Relaxed crystal structures

Ba3CrN3 (P63/m), relaxed in r2SCAN:
{"group": "P6_3/m", "cell": {"a": 8.354, "c": 5.44}, "sites": [["Ba", "6h", 0.3612, 0.0786, 0.25], ["Cr", "2c", "1/3", "2/3", 0.25], ["N", "6h", 0.1351, 0.6794, 0.25]]}

BaCuN (C2/c), relaxed in r2SCAN:
{"group": "C2/c", "cell": {"a": 14.413, "b": 5.581, "c": 9.499, "beta": 102.79}, "sites": [["Ba", "4e", 0, 0.283, 0.25], ["Ba", "8f", 0.1684, 0.238, 0.629], ["Cu", "4c", 0.25, 0.25, 0], ["Cu", "8f", 0.0744, 0.2314, 0.9413], ["N", "4a", 0, 0, 0], ["N", "8f", 0.1587, 0.457, 0.8941]]}

Sr2GeN2 (Cmce), relaxed in r2SCAN:
{"group": "Cmce", "cell": {"a": 5.425, "b": 11.375, "c": 12.203}, "sites": [["Sr", "8f", 0, 0.0479, 0.1423], ["Sr", "8f", 0, 0.1441, 0.5585], ["Ge", "8f", 0, 0.2398, 0.32], ["N", "8f", 0, 0.0792, 0.3587], ["N", "8f", 0, 0.1602, 0.9401]]}

La3B2N4 (Immm), relaxed in r2SCAN:
{"group": "Immm", "cell": {"a": 3.63, "b": 6.421, "c": 10.994}, "sites": [["La", "2a", 0, 0, 0], ["La", "4j", 0.5, 0, 0.2993], ["B", "4h", 0, 0.1418, 0.5], ["N", "8l", 0, 0.2542, 0.3829]]}

BiTh2N2 (I4/mmm), relaxed in r2SCAN:
{"group": "I4/mmm", "cell": {"a": 4.074, "c": 14.139}, "sites": [["Bi", "2a", 0, 0, 0], ["Th", "4e", 0, 0, 0.3312], ["N", "4d", 0, 0.5, 0.25]]}

Th2N2Te (I4/mmm), relaxed in r2SCAN:
{"group": "I4/mmm", "cell": {"a": 4.107, "c": 13.173}, "sites": [["Th", "4e", 0, 0, 0.3364], ["Te", "2a", 0, 0, 0], ["N", "4d", 0, 0.5, 0.25]]}
